Relaxed crystal structures

KRh3O6 (P63/m), relaxed in r2SCAN:
{"group": "P6_3/m", "cell": {"a": 5.287, "c": 12.755}, "sites": [["K", "2c", "1/3", "2/3", 0.25], ["Rh", "2b", 0, 0, 0], ["Rh", "4f", "1/3", "2/3", -0.0032], ["O", "12i", 0.3302, -0.0061, 0.0755]]}

LiRh3O6 (C2/m), relaxed in SCAN:
{"group": "C2/m", "cell": {"a": 5.288, "b": 9.025, "c": 5.085, "beta": 111.09}, "sites": [["Li", "2c", 0, 0, 0.5], ["Rh", "2b", 0, 0.5, 0], ["Rh", "4g", 0, 0.1703, 0], ["O", "4i", 0.2299, 0, 0.1973], ["O", "8j", 0.2455, 0.3372, 0.2113]]}

LiRh3O6 (C2/m), relaxed in r2SCAN:
{"group": "C2/m", "cell": {"a": 5.307, "b": 9.04, "c": 5.111, "beta": 111.58}, "sites": [["Li", "2c", 0, 0, 0.5], ["Rh", "2b", 0, 0.5, 0], ["Rh", "4g", 0, 0.1703, 0], ["O", "4i", 0.2314, 0, 0.196], ["O", "8j", 0.2473, 0.3372, 0.2107]]}

LiRh3O6 (Pnnm), relaxed in r2SCAN:
{"group": "Pnnm", "cell": {"a": 4.611, "b": 4.652, "c": 9.155}, "sites": [["Li", "2c", 0, 0.5, 0], ["Rh", "2a", 0, 0, 0], ["Rh", "4e", 0, 0, 0.3308], ["O", "4g", 0.3322, 0.2806, 0], ["O", "8h", 0.3319, 0.2744, 0.3348]]}

LiRh3O6 (I41/amd), relaxed in r2SCAN:
{"group": "I4_1/amd", "origin": 2, "cell": {"a": 6.021, "c": 25.728}, "sites": [["Li", "8e", 0, 0.25, 0.2072], ["Rh", "8c", 0, 0, 0], ["Rh", "16h", 0, 0.0008, 0.3335], ["O", "16h", 0, -0.0228, 0.255], ["O", "16h", 0, 0.0414, 0.0766], ["O", "16h", 0, 0.0242, 0.4121]]}

LiRh3O6 (Pnma), relaxed in r2SCAN:
{"group": "Pnma", "cell": {"a": 9.615, "b": 9.2, "c": 4.827}, "sites": [["Li", "4c", -0.0322, 0.25, 0.4254], ["Rh", "4c", 0.1404, 0.25, 0.0098], ["Rh", "8d", 0.1387, 0.5817, 0.0178], ["O", "4c", -0.2072, 0.25, 0.2094], ["O", "8d", -0.2176, 0.5829, 0.1944], ["O", "4c", -0.0401, 0.25, -0.2051], ["O", "8d", -0.039, 0.5865, -0.2073]]}

LiRh3O6 (Cm), relaxed in r2SCAN:
{"group": "Cm", "cell": {"a": 13.82, "b": 3.072, "c": 4.827, "beta": 94.27}, "sites": [["Li", "2a", 0, 0, 0], ["Rh", "2a", 0.1432, 0, 0.3989], ["Rh", "2a", 0.4511, 0, 0.4653], ["Rh", "2a", 0.7941, 0, 0.9319], ["O", "2a", 0.0301, 0, 0.6395], ["O", "2a", 0.2281, 0, 0.0947], ["O", "2a", 0.3684, 0, 0.7831], ["O", "2a", 0.562, 0, 0.2107], ["O", "2a", 0.7078, 0, 0.5897], ["O", "2a", 0.8878, 0, 0.2637]]}
